Relaxed structures from a DFT study of these cases:
- HfCl4 adsorbed on a full inhibitor layer of (dimethylamino)trimethylsilane (bound by SiMe3(NMe2) + H* → SiC3H9* + C2H7N; 2.7 per nm²) on amorphous WO3 with 4.1 OH per nm² (a model of tungsten's native oxide)
- the reaction O-H* + HfCl4 → O-HfCl3* + HCl at a full inhibitor layer of (dimethylamino)trimethylsilane (bound by SiMe3(NMe2) + H* → SiC3H9* + C2H7N; 2.7 per nm²) on amorphous WO3 with 4.1 OH per nm² (a model of tungsten's native oxide)
- the reaction O-[C3H9Si]* + HfCl4 → O-HfCl3* + [C3H9Si]Cl at a full inhibitor layer of (dimethylamino)trimethylsilane (bound by SiMe3(NMe2) + H* → SiC3H9* + C2H7N; 2.7 per nm²) on amorphous WO3 with 4.1 OH per nm² (a model of tungsten's native oxide)
- HfCl4 adsorbed on a full inhibitor layer of (dimethylamino)trimethylsilane (bound by SiMe3(NMe2) + H* → SiC3H9* + C2H7N; 2.7 per nm²), less one molecule per cell, on amorphous WO3 with 4.1 OH per nm² (a model of tungsten's native oxide)
- the reaction O-H* + HfCl4 → O-HfCl3* + HCl at a full inhibitor layer of (dimethylamino)trimethylsilane (bound by SiMe3(NMe2) + H* → SiC3H9* + C2H7N; 2.7 per nm²), less one molecule per cell, on amorphous WO3 with 4.1 OH per nm² (a model of tungsten's native oxide)
- the reaction O-[C3H9Si]* + HfCl4 → O-HfCl3* + [C3H9Si]Cl at a full inhibitor layer of (dimethylamino)trimethylsilane (bound by SiMe3(NMe2) + H* → SiC3H9* + C2H7N; 2.7 per nm²), less one molecule per cell, on amorphous WO3 with 4.1 OH per nm² (a model of tungsten's native oxide)

They can include metastable forms and reference structures, such as a clean host or a free molecule. Learned potentials proposed many of the starting structures, and made any amorphous part.

A slab (C9Cl3H29HfO75Si3W24), relaxed in r2SCAN+rVV10 with the first 41 atoms held:
144
Lattice="13 0 0 -6.5 11.2583 0 0 0 30" pbc="T T F"
O 9.265 6.312 6
O 4.03 7.802 6.834
O 5.083 1.396 6.901
O 6.802 7.093 6.995
W 8.525 6.497 7.505
O 9.619 2.319 7.848
W 5.19 7.299 7.954
O -4.59 11.031 8.09
O 8.461 4.839 8.161
O -3.351 7.589 8.39
W 5.209 1.922 8.495
O -0.436 8.037 8.541
O 4.078 3.421 8.591
O 6.772 2.964 8.651
O 0 2.267 8.779
O 4.562 5.848 8.786
O 1.914 5.646 9.039
W 8.707 3.062 9.056
O 5.324 8.605 9.173
O 6.236 0.538 9.312
O -2.498 9.727 9.434
O 3.776 1.086 9.534
O 7.17 6.813 9.628
W -1.751 8.041 9.59
W 3.143 4.679 9.686
W -3.952 10.958 9.659
O -5.116 9.355 10.006
O -2.032 6.262 10.066
O 8.383 1.628 10.191
O 9.856 3.882 10.182
O 2.038 3.284 10.321
W 0.402 2.379 10.408
O 1.269 0.734 10.642
W 6.707 8.163 10.662
O -0.513 4.042 10.75
W 7.045 0.512 11.014
O 11.819 1.503 11.228
O 2.555 7.682 11.188
O 1.342 10.29 11.179
O 3.686 5.254 11.291
O -0.996 8.367 11.286
O 5.715 9.833 11.41
W -1.939 4.938 11.454
O 5.264 7.283 11.626
O 5.351 0.158 11.709
O -3.515 10.378 11.763
O 9.228 5.738 11.967
W 11.596 0.004 12.234
O 7.71 7.872 12.216
O -1.004 6.091 12.446
W 3.576 7.058 12.376
O 7.269 1.604 12.509
O 3.186 1.699 12.535
O 3.439 11.035 12.69
O 10.598 3.749 12.811
W 3.869 0.186 12.895
O 0.575 2.857 12.935
W -0.713 8.192 13.182
W 8.804 6.815 13.33
O -2.706 7.744 13.256
O 1.037 8.784 13.279
O 2.346 6.017 13.489
O 3.62 8.478 13.542
O -1.372 9.697 13.729
O 12.491 0.142 13.761
O 4.573 5.893 14.132
O 7.251 5.88 14.053
O 5.239 0.964 14.152
O 6.063 3.542 14.151
W 6.734 1.941 14.346
O 8.595 2.871 14.399
W 2.315 9.764 14.388
O 7.934 0.039 14.499
O 9.67 5.501 14.516
O -3.725 10.933 14.474
W 0.715 3.223 14.625
O 2.642 3.386 14.706
W 10.116 3.731 14.731
O -0.536 7.239 14.77
O -0.998 3.951 14.912
H -0.101 6.367 14.902
O -4.652 8.152 14.878
O 10.801 1.793 15.135
W 2.964 5.206 15.099
W 6.011 5.546 15.338
O 4.024 10.438 15.324
O 1.065 4.995 15.389
O 0.385 1.757 15.612
W -4.568 9.789 15.594
W 11.769 0.411 15.709
O 1.88 8.989 15.826
O 6.76 10.383 16.009
O 4.521 4.512 16.132
O 6.739 1.893 16.176
O 6.013 6.99 16.233
O 2.792 6.468 16.395
H 7.971 4.165 16.486
O 9.766 3.92 16.571
O 7.035 4.433 16.613
H -2.728 6.979 16.797
O -3.684 9.675 17.04
H 0.024 7.444 17.19
H -0.41 5.137 17.286
O 11.593 0.6 17.506
Cl 3.597 1.899 17.503
H 8.677 6.662 17.506
Hf 5.719 2.925 17.593
C -3.246 6.556 17.661
H -0.662 3.508 17.916
Si -2.758 4.791 17.948
C -0.93 4.559 18.049
Si 2.298 6.806 18.003
H 3.783 8.741 17.976
C 0.651 7.672 18.052
H 0.776 8.755 18.074
H 1.668 4.42 18.282
H 6.137 9.159 18.45
H -2.981 7.167 18.528
H 4.621 7.307 18.597
C 3.683 7.864 18.62
H -5.483 10.201 18.826
C 2.21 5.164 18.866
H -0.556 4.874 19.025
H 0.114 7.366 18.954
Si 11.914 0.188 19.137
H 3.202 4.775 19.081
C 6.497 9.942 19.117
Cl 6.73 1.502 19.17
Cl 5.633 4.678 19.239
H 0.706 1.892 19.323
H 3.07 10.637 19.256
H 9.502 2.948 19.407
C 9.387 4.033 19.403
H 8.319 4.254 19.432
H 3.504 8.201 19.644
H 1.683 5.278 19.818
C -0.177 1.611 19.903
C 3.742 11.199 19.904
H -0.808 2.492 20.032
H 9.76 0.894 20.126
H 6.538 9.521 20.127
H 9.825 4.423 20.327
H 3.838 10.649 20.844
H 0.171 1.304 20.893

A slab (C9Cl4H30HfO75Si3W24), relaxed in r2SCAN+rVV10 with the first 41 atoms held:
146
Lattice="13 0 0 -6.5 11.2583 0 0 0 30" pbc="T T F"
O 9.265 6.312 6
O 4.03 7.802 6.834
O 5.083 1.396 6.901
O 6.802 7.093 6.995
W 8.525 6.497 7.505
O 9.619 2.319 7.848
W 5.19 7.299 7.954
O -4.59 11.031 8.09
O 8.461 4.839 8.161
O -3.351 7.589 8.39
W 5.209 1.922 8.495
O -0.436 8.037 8.541
O 4.078 3.421 8.591
O 6.772 2.964 8.651
O 0 2.267 8.779
O 4.562 5.848 8.786
O 1.914 5.646 9.039
W 8.707 3.062 9.056
O 5.324 8.605 9.173
O 6.236 0.538 9.312
O -2.498 9.727 9.434
O 3.776 1.086 9.534
O 7.17 6.813 9.628
W -1.751 8.041 9.59
W 3.143 4.679 9.686
W -3.952 10.958 9.659
O -5.116 9.355 10.006
O -2.032 6.262 10.066
O 8.383 1.628 10.191
O 9.856 3.882 10.182
O 2.038 3.284 10.321
W 0.402 2.379 10.408
O 1.269 0.734 10.642
W 6.707 8.163 10.662
O -0.513 4.042 10.75
W 7.045 0.512 11.014
O 11.819 1.503 11.228
O 2.555 7.682 11.188
O 1.342 10.29 11.179
O 3.686 5.254 11.291
O -0.996 8.367 11.286
O 5.687 9.812 11.329
W -1.936 4.928 11.453
O 5.274 7.275 11.624
O 5.355 0.207 11.737
O -3.504 10.376 11.796
O 9.219 5.741 11.985
O 7.725 7.899 12.22
W 5.108 11.232 12.204
O -1.014 6.109 12.44
W 3.584 7.044 12.367
O 7.264 1.641 12.516
O 3.188 1.635 12.714
O 3.455 10.995 12.695
O 10.607 3.764 12.79
O 0.641 2.872 12.851
W 3.897 0.11 12.962
W -0.705 8.151 13.167
W 8.763 6.792 13.339
O -2.732 7.737 13.369
O 1.013 8.634 13.355
O 2.384 6.011 13.487
O 3.615 8.456 13.556
O 12.578 0.028 13.665
O -1.33 9.704 13.656
O 7.249 5.906 14.05
O 4.655 5.875 14.128
O 5.305 0.94 14.237
W 6.806 1.894 14.343
O 6.111 3.497 14.294
O 8.621 2.9 14.401
W 2.409 9.757 14.446
O 1.427 11.237 14.427
W 0.721 3.263 14.536
O 9.706 5.497 14.574
O -3.628 10.802 14.602
O 10.875 1.817 14.842
O 2.604 3.492 14.755
W 10.15 3.715 14.752
O -0.914 4.066 14.801
O -0.624 7.138 14.814
H -1.416 6.586 14.929
O -4.719 8.196 14.949
W 3.104 5.292 15.113
O 3.978 10.463 15.334
H 0.499 5.835 15.358
O 0.402 1.776 15.455
O 1.102 5.067 15.512
W 6.112 5.442 15.463
W 11.77 0.489 15.682
W -4.599 9.771 15.719
O 1.843 8.982 15.843
O 6.746 10.397 15.995
O 4.498 4.575 16.134
O 7.06 1.793 16.213
H -0.281 10.087 16.168
O 2.903 6.611 16.345
O 6.106 6.896 16.343
H -1.72 11.055 16.494
H 7.283 3.486 16.57
O 10.093 3.767 16.583
O 7.215 4.469 16.599
C -0.801 10.665 16.932
H -1.957 6.771 17.02
O 11.512 0.846 17.321
H -3.691 6.565 17.322
O -3.85 9.516 17.297
Cl 2.524 1.187 17.495
H 2.373 10.808 17.475
Si 6.755 0.796 17.55
H -0.067 4.261 17.633
C -2.691 6.359 17.715
H 3.803 9.118 17.705
H -1.063 9.983 17.743
H 0.257 6.604 17.916
H 0.652 8.323 17.9
Si -2.498 4.539 18.036
Si 2.702 6.931 18.016
C 8.379 0.192 18.203
H 5.039 2.408 18.319
C 0.924 7.361 18.33
H 4.918 7.914 18.343
H 9.066 1.006 18.443
C -0.765 3.999 18.431
C 3.896 8.286 18.404
H -0.727 2.917 18.574
H 2.526 4.503 18.573
H -2.585 6.917 18.649
H 4.19 5.074 18.727
C 5.893 1.899 18.772
C 3.146 5.348 18.887
H 8.28 4.271 19.052
Hf -4.019 10.703 19.145
H 1.722 10.858 19.109
H 6.576 2.656 19.166
C 9.297 3.993 19.332
H -0.411 4.477 19.348
H 0.744 7.399 19.408
H 3.731 8.676 19.412
H 9.337 2.917 19.508
Cl 6.898 9.763 19.503
H 5.523 1.324 19.626
H 2.996 5.474 19.963
Cl -2.278 9.402 20.033
H 9.532 4.492 20.277
Cl 2.476 1.027 20.871

A slab (C9H30O75Si3W24), relaxed in r2SCAN+rVV10 with the first 41 atoms held:
141
Lattice="13 0 0 -6.5 11.2583 0 0 0 27.5" pbc="T T F"
O 9.265 6.312 6
O 4.03 7.802 6.834
O 5.083 1.396 6.901
O 6.802 7.093 6.995
W 8.525 6.497 7.505
O 9.619 2.319 7.848
W 5.19 7.299 7.954
O -4.59 11.031 8.09
O 8.461 4.839 8.161
O -3.351 7.589 8.39
W 5.209 1.922 8.495
O -0.436 8.037 8.541
O 4.078 3.421 8.591
O 6.772 2.964 8.651
O 0 2.267 8.779
O 4.562 5.848 8.786
O 1.914 5.646 9.039
W 8.707 3.062 9.056
O 5.324 8.605 9.173
O 6.236 0.538 9.312
O -2.498 9.727 9.434
O 3.776 1.086 9.534
O 7.17 6.813 9.628
W -1.751 8.041 9.59
W 3.143 4.679 9.686
W -3.952 10.958 9.659
O -5.116 9.355 10.006
O -2.032 6.262 10.066
O 8.383 1.628 10.191
O 9.856 3.882 10.182
O 2.038 3.284 10.321
W 0.402 2.379 10.407
O 1.269 0.734 10.642
W 6.707 8.163 10.662
O -0.513 4.042 10.75
W 7.045 0.512 11.014
O 11.819 1.503 11.228
O 2.555 7.682 11.188
O 1.342 10.29 11.179
O 3.686 5.254 11.291
O -0.996 8.367 11.286
O 5.699 9.82 11.345
W -1.937 4.934 11.453
O 5.267 7.286 11.632
O 5.365 0.196 11.745
O -3.505 10.388 11.784
O 9.235 5.734 11.986
O 7.734 7.872 12.196
W 5.127 11.24 12.224
O -1.006 6.108 12.438
W 3.581 7.045 12.368
O 7.257 1.655 12.513
O 3.216 1.668 12.669
O 3.474 10.991 12.709
O 10.616 3.758 12.796
O 0.63 2.84 12.898
W 3.882 0.13 12.954
W -0.712 8.159 13.169
W 8.762 6.784 13.348
O -2.723 7.715 13.372
O 1.006 8.651 13.364
O 2.377 6.007 13.493
O 3.596 8.448 13.572
O 12.604 0.026 13.685
O -1.355 9.702 13.661
O 7.245 5.857 14.016
O 4.654 5.862 14.116
O 5.299 0.935 14.239
W 6.804 1.88 14.338
O 6.107 3.486 14.304
O 8.629 2.872 14.417
W 2.399 9.767 14.449
O 1.421 11.249 14.413
W 0.718 3.26 14.576
O 9.696 5.477 14.574
O -3.682 10.869 14.555
W 10.16 3.697 14.736
O 10.921 1.819 14.81
O 2.605 3.498 14.763
O -0.903 4.089 14.819
O -0.614 7.142 14.817
O 8.211 8.157 14.848
H -1.4 6.582 14.929
W 3.105 5.3 15.112
O 3.971 10.476 15.335
W 6.12 5.425 15.438
H 0.511 5.836 15.397
O 0.43 1.79 15.543
O 1.116 5.072 15.558
W -4.658 9.757 15.615
W 11.769 0.485 15.711
O 1.824 9.02 15.86
O 4.495 4.581 16.135
O 6.71 10.434 16.074
O 7.049 1.778 16.216
O 2.936 6.652 16.325
O 6.123 6.883 16.313
H -0.481 10.106 16.337
H 7.295 3.48 16.55
O 10.11 3.753 16.578
O 7.219 4.461 16.591
H -1.873 11.152 16.624
H -1.874 6.749 17.057
O -3.812 9.53 17.072
C -0.959 10.76 17.07
O 11.428 0.887 17.328
H -3.619 6.595 17.308
H 3.806 9.299 17.538
Si 6.66 0.878 17.589
H -0.047 4.287 17.685
C -2.639 6.349 17.726
H 0.636 8.208 17.777
H 2.052 10.595 17.803
H -1.252 10.149 17.927
Si -2.49 4.52 18.022
Si 2.834 7.065 17.973
H 5.016 8.17 18.142
H 9.058 0.965 18.235
H 4.93 2.534 18.177
H 0.447 6.514 18.247
C 3.98 8.493 18.25
C 8.243 0.245 18.321
C 1.055 7.409 18.387
H -0.72 2.893 18.544
C -0.763 3.98 18.45
C 5.778 2.084 18.701
H 2.786 4.688 18.706
H 4.441 5.306 18.685
H -2.544 6.892 18.671
C 3.406 5.563 18.915
H 6.433 2.892 19.033
H 8.285 4.3 19.038
C 9.29 3.969 19.306
H 3.843 8.9 19.256
H 9.283 2.885 19.424
H -0.446 4.421 19.399
H 0.976 7.697 19.44
H 1.617 11.257 19.379
H 5.396 1.578 19.591
H 3.339 5.764 19.988
H 9.543 4.409 20.274

A slab (C9H30O75Si3W24), relaxed in r2SCAN+rVV10 with the first 41 atoms held:
141
Lattice="13 0 0 -6.5 11.2583 0 0 0 27.5" pbc="T T F"
O 9.265 6.312 6
O 4.03 7.802 6.834
O 5.083 1.396 6.901
O 6.802 7.093 6.995
W 8.525 6.497 7.505
O 9.619 2.319 7.848
W 5.19 7.299 7.954
O -4.59 11.031 8.09
O 8.461 4.839 8.161
O -3.351 7.589 8.39
W 5.209 1.922 8.495
O -0.436 8.037 8.541
O 4.078 3.421 8.591
O 6.772 2.964 8.651
O 0 2.267 8.779
O 4.562 5.848 8.786
O 1.914 5.646 9.039
W 8.707 3.062 9.056
O 5.324 8.605 9.173
O 6.236 0.538 9.312
O -2.498 9.727 9.434
O 3.776 1.086 9.534
O 7.17 6.813 9.628
W -1.751 8.041 9.59
W 3.143 4.679 9.686
W -3.952 10.958 9.659
O -5.116 9.355 10.006
O -2.032 6.262 10.066
O 8.383 1.628 10.191
O 9.856 3.882 10.182
O 2.038 3.284 10.321
W 0.402 2.379 10.407
O 1.269 0.734 10.642
W 6.707 8.163 10.662
O -0.513 4.042 10.75
W 7.045 0.512 11.014
O 11.819 1.503 11.228
O 2.555 7.682 11.188
O 1.342 10.29 11.179
O 3.686 5.254 11.291
O -0.996 8.367 11.286
O 5.7 9.821 11.344
W -1.937 4.934 11.452
O 5.268 7.286 11.633
O 5.365 0.194 11.744
O -3.505 10.387 11.783
O 9.235 5.734 11.987
O 7.734 7.871 12.196
W 5.129 11.239 12.225
O -1.008 6.108 12.44
W 3.581 7.045 12.367
O 7.255 1.658 12.511
O 3.215 1.668 12.666
O 3.476 10.988 12.711
O 10.614 3.757 12.794
O 0.633 2.838 12.895
W 3.881 0.13 12.953
W -0.715 8.157 13.17
W 8.76 6.782 13.35
O -2.723 7.712 13.377
O 1.003 8.647 13.372
O 2.379 6 13.483
O 3.592 8.445 13.576
O 12.606 0.023 13.685
O -1.357 9.701 13.66
O 7.245 5.856 14.02
O 4.656 5.861 14.115
O 5.297 0.934 14.236
W 6.802 1.881 14.337
O 6.104 3.485 14.307
O 8.626 2.87 14.418
O 1.421 11.249 14.409
W 2.399 9.767 14.453
W 0.719 3.258 14.573
O 9.695 5.474 14.577
O -3.684 10.869 14.553
W 10.16 3.694 14.734
O 10.921 1.815 14.802
O 2.606 3.495 14.767
O -0.904 4.084 14.815
O -0.616 7.138 14.821
O 8.207 8.159 14.847
H -1.403 6.579 14.931
W 3.105 5.298 15.105
O 3.972 10.475 15.337
W 6.119 5.423 15.443
H 0.506 5.838 15.367
O 0.429 1.79 15.542
O 1.113 5.076 15.537
W -4.66 9.758 15.615
W 11.769 0.487 15.711
O 1.825 9.032 15.871
O 4.492 4.588 16.141
O 6.709 10.435 16.078
O 7.041 1.773 16.215
O 2.923 6.658 16.306
O 6.127 6.883 16.316
H -0.432 10.071 16.356
H 7.292 3.477 16.549
O 10.116 3.744 16.575
O 7.218 4.458 16.595
H -1.849 11.104 16.576
H -2.083 6.769 17.051
O -3.813 9.531 17.069
C -0.944 10.733 17.058
O 11.425 0.898 17.325
H 9.214 6.512 17.449
H 0.41 7.641 17.363
Si 6.64 0.876 17.585
H 3.774 9.312 17.57
H -0.025 4.537 17.662
C -2.762 6.32 17.779
H 2.043 10.616 17.848
Si 2.758 7.085 17.945
H -1.255 10.134 17.918
Si -2.479 4.499 18.024
H 4.857 2.486 18.132
H 4.966 8.137 18.12
H 9.032 1.004 18.231
C 8.225 0.277 18.342
H -0.567 2.986 18.333
C 0.967 7.483 18.286
C 3.939 8.479 18.251
C -0.704 4.069 18.376
C 5.714 2.073 18.671
H 2.637 4.711 18.68
H 4.306 5.294 18.708
H -2.614 6.857 18.72
C 3.27 5.573 18.907
H 0.487 6.685 18.854
H 0.889 8.406 18.867
H 6.337 2.909 18.995
H 8.354 3.964 19.063
C 9.401 3.822 19.338
H 3.823 8.852 19.273
H 8.105 0.063 19.407
H -0.422 4.405 19.378
H 9.579 2.76 19.51
H 5.339 1.57 19.566
H 3.173 5.777 19.977
H 9.572 4.348 20.281

A slab (C9Cl3H29HfO75Si3W24), relaxed in r2SCAN+rVV10 with the first 41 atoms held:
144
Lattice="13 0 0 -6.5 11.2583 0 0 0 30" pbc="T T F"
O 9.265 6.312 6
O 4.03 7.802 6.834
O 5.083 1.396 6.901
O 6.802 7.093 6.995
W 8.525 6.497 7.505
O 9.619 2.319 7.848
W 5.19 7.299 7.954
O -4.59 11.031 8.09
O 8.461 4.839 8.161
O -3.351 7.589 8.39
W 5.209 1.922 8.495
O -0.436 8.037 8.541
O 4.078 3.421 8.591
O 6.772 2.964 8.651
O 0 2.267 8.779
O 4.562 5.848 8.786
O 1.914 5.646 9.039
W 8.707 3.062 9.056
O 5.324 8.605 9.173
O 6.236 0.538 9.312
O -2.498 9.727 9.434
O 3.776 1.086 9.534
O 7.17 6.813 9.628
W -1.751 8.041 9.59
W 3.143 4.679 9.686
W -3.952 10.958 9.659
O -5.116 9.355 10.006
O -2.032 6.262 10.066
O 8.383 1.628 10.191
O 9.856 3.882 10.182
O 2.038 3.284 10.321
W 0.402 2.379 10.408
O 1.269 0.734 10.642
W 6.707 8.163 10.662
O -0.513 4.042 10.75
W 7.045 0.512 11.014
O 11.819 1.503 11.228
O 2.555 7.682 11.188
O 1.342 10.29 11.179
O 3.686 5.254 11.291
O -0.996 8.367 11.286
O 5.725 9.865 11.394
W -1.952 4.922 11.47
O 5.278 7.303 11.629
O 5.365 0.189 11.733
O -3.5 10.384 11.763
O 9.217 5.75 11.992
O 7.744 7.913 12.177
W 11.667 0.016 12.266
W 3.577 7.049 12.375
O 7.287 1.62 12.517
O -1.035 6.114 12.457
O 3.193 1.653 12.672
O 3.511 11.044 12.678
O 10.604 3.802 12.843
W 3.891 0.125 12.937
O 0.512 2.876 12.996
W -0.79 8.115 13.197
O 1.001 8.73 13.249
W 8.696 6.79 13.339
O -2.764 7.712 13.414
O 2.305 6.085 13.455
O 3.634 8.494 13.546
O -1.375 9.677 13.689
O 12.605 0.031 13.829
O 7.169 5.869 13.936
O 4.556 5.84 14.049
O 5.318 0.897 14.217
O 6.076 3.452 14.224
W 6.809 1.87 14.335
W 2.243 9.649 14.346
O 8.617 2.881 14.416
O 1.462 11.244 14.443
O -3.641 10.789 14.504
O 9.586 5.516 14.612
W 0.69 3.316 14.664
O 2.58 3.453 14.684
W 10.083 3.797 14.839
O -0.495 7.241 14.793
O 8.046 8.229 14.768
O 10.806 1.767 14.937
O -1.027 4.02 14.969
H -0.007 6.406 15.023
W 2.97 5.292 15.086
O 1.052 5.1 15.394
W 6.004 5.39 15.355
O 3.973 10.386 15.372
W 11.685 0.398 15.589
W -4.545 9.713 15.643
O 0.427 1.839 15.714
O 1.782 8.922 15.803
O 4.409 4.537 16.048
O 7.005 1.779 16.209
O 6.037 6.852 16.226
O -6.056 10.591 16.301
O 2.931 6.588 16.373
H -1.363 10.803 16.444
H 7.145 3.432 16.504
O 7.087 4.417 16.5
O 9.872 3.857 16.662
H -1.765 6.641 16.947
O -3.568 9.203 16.934
H 0.012 9.811 16.918
Cl 3.003 1.096 17.213
C -0.646 10.618 17.244
O 11.708 0.798 17.346
H -0.594 5.394 17.394
H 8.365 6.557 17.523
H 3.824 9.32 17.48
H 2.485 10.95 17.523
Si 6.842 0.878 17.634
C -1.492 5.916 17.72
Hf 0.723 1.051 17.827
H 5.242 8.335 17.862
Si 3.16 7.006 18.016
Si 10.063 4.818 18.064
H 0.848 7.888 18.085
C 4.204 8.533 18.127
H -1.214 10.271 18.11
C 8.555 0.44 18.189
H 9.216 1.308 18.203
H 5.157 2.538 18.373
C 8.613 5.932 18.383
H 5.008 5.413 18.527
H -1.253 6.487 18.62
Cl 0.635 3.211 18.728
H 3.429 4.637 18.727
H 7.713 5.406 18.696
C 1.48 7.291 18.743
C 6.041 2.074 18.814
C 3.982 5.569 18.863
H 0.977 6.343 18.938
H 6.737 2.872 19.087
H 8.545 0.011 19.195
H 10.884 2.771 19.221
H 8.921 6.607 19.19
H 4.173 8.905 19.155
C 10.239 3.613 19.468
H 5.731 1.571 19.733
H 1.581 7.818 19.696
Cl -5.75 10.893 19.671
H 9.261 3.223 19.759
H 4.009 5.785 19.936
H -2.332 4.114 20.34

A slab (C9H30O75Si3W24), relaxed in r2SCAN+rVV10 with the first 41 atoms held:
141
Lattice="13 0 0 -6.5 11.2583 0 0 0 27.5" pbc="T T F"
O 9.265 6.312 6
O 4.03 7.802 6.834
O 5.083 1.396 6.901
O 6.802 7.093 6.995
W 8.525 6.497 7.505
O 9.619 2.319 7.848
W 5.19 7.299 7.954
O -4.59 11.031 8.09
O 8.461 4.839 8.161
O -3.351 7.589 8.39
W 5.209 1.922 8.495
O -0.436 8.037 8.541
O 4.078 3.421 8.591
O 6.772 2.964 8.651
O 0 2.267 8.779
O 4.562 5.848 8.786
O 1.914 5.646 9.039
W 8.707 3.062 9.056
O 5.324 8.605 9.173
O 6.236 0.538 9.312
O -2.498 9.727 9.434
O 3.776 1.086 9.534
O 7.17 6.813 9.628
W -1.751 8.041 9.59
W 3.143 4.679 9.686
W -3.952 10.958 9.659
O -5.116 9.355 10.006
O -2.032 6.262 10.066
O 8.383 1.628 10.191
O 9.856 3.882 10.182
O 2.038 3.284 10.321
W 0.402 2.379 10.407
O 1.269 0.734 10.642
W 6.707 8.163 10.662
O -0.513 4.042 10.75
W 7.045 0.512 11.014
O 11.819 1.503 11.228
O 2.555 7.682 11.188
O 1.342 10.29 11.179
O 3.686 5.254 11.291
O -0.996 8.367 11.286
O 5.682 9.823 11.331
W -1.937 4.939 11.462
O 5.277 7.286 11.636
O 5.363 0.18 11.736
O -3.509 10.383 11.773
O 9.254 5.769 11.987
O 7.76 7.891 12.193
W 5.107 11.236 12.217
W 3.584 7.046 12.365
O 7.25 1.638 12.522
O -1.003 6.102 12.472
O 3.214 1.686 12.605
O 3.448 10.993 12.703
O 10.577 3.754 12.786
W 3.871 0.153 12.928
O 0.617 2.794 12.881
W -0.707 8.167 13.172
O 1.002 8.773 13.246
W 8.767 6.796 13.366
O 2.34 6.029 13.484
O -2.676 7.655 13.47
O 3.593 8.456 13.55
O -1.383 9.691 13.669
O 6.078 11.248 13.681
O 7.199 5.912 13.987
O 4.612 5.857 14.082
O 5.269 0.94 14.212
W 6.777 1.896 14.345
O 6.094 3.503 14.257
W 2.366 9.776 14.403
O 7.906 0.01 14.463
O 8.601 2.795 14.484
O -3.724 10.915 14.513
W 0.69 3.216 14.561
O 9.587 5.407 14.562
O 2.581 3.482 14.728
W 10.133 3.674 14.736
O 10.901 1.776 14.798
O -0.935 4.037 14.788
O -0.369 7.269 14.86
O 8.227 8.182 14.861
W 3.056 5.287 15.081
O 3.93 10.43 15.336
W 6.083 5.454 15.403
H 0.416 5.751 15.354
H 0.263 7.807 15.385
O 0.406 1.756 15.54
O 1.066 5.024 15.53
W -4.651 9.795 15.606
W 11.731 0.448 15.71
O 1.738 8.908 15.738
O 4.466 4.593 16.092
H -0.918 10.214 16.134
O 6.701 10.42 16.082
O 6.836 1.786 16.25
H 3.76 1.646 16.321
O 2.883 6.627 16.31
O 6.059 6.91 16.283
H 7.221 3.505 16.562
O 10.123 3.736 16.571
O 7.172 4.488 16.567
H -1.847 6.617 16.751
O -3.759 9.619 17.043
C -0.568 10.465 17.138
H 0.448 10.087 17.249
O 11.374 0.844 17.322
C 4.152 1.689 17.34
H -3.515 6.646 17.327
Si 5.89 1.033 17.433
C -2.495 6.352 17.59
H 4.727 8.639 17.601
H 4.096 2.725 17.676
H 0 4.14 17.678
H 3.211 9.543 17.754
Si 2.848 7.094 17.944
H 0.524 7.968 17.871
H -1.218 9.954 17.853
H 3.508 1.077 17.978
Si -2.434 4.54 17.987
C 3.773 8.687 18.129
H 0.556 6.255 18.303
C -0.746 3.902 18.439
C 1.062 7.211 18.44
H -2.192 6.952 18.453
H -0.782 2.817 18.555
H 4.724 5.604 18.608
H 3.173 4.769 18.763
C 3.679 5.728 18.897
H 8.329 4.418 19.005
H 7.702 1.093 19.114
C 6.675 1.46 19.063
H 6.691 2.538 19.235
H 3.985 8.858 19.188
C 9.327 4.078 19.285
H 9.299 2.998 19.436
H -0.411 4.336 19.385
H 0.987 7.475 19.499
H 6.113 1.003 19.881
H 3.651 5.971 19.963
H 9.589 4.544 20.239
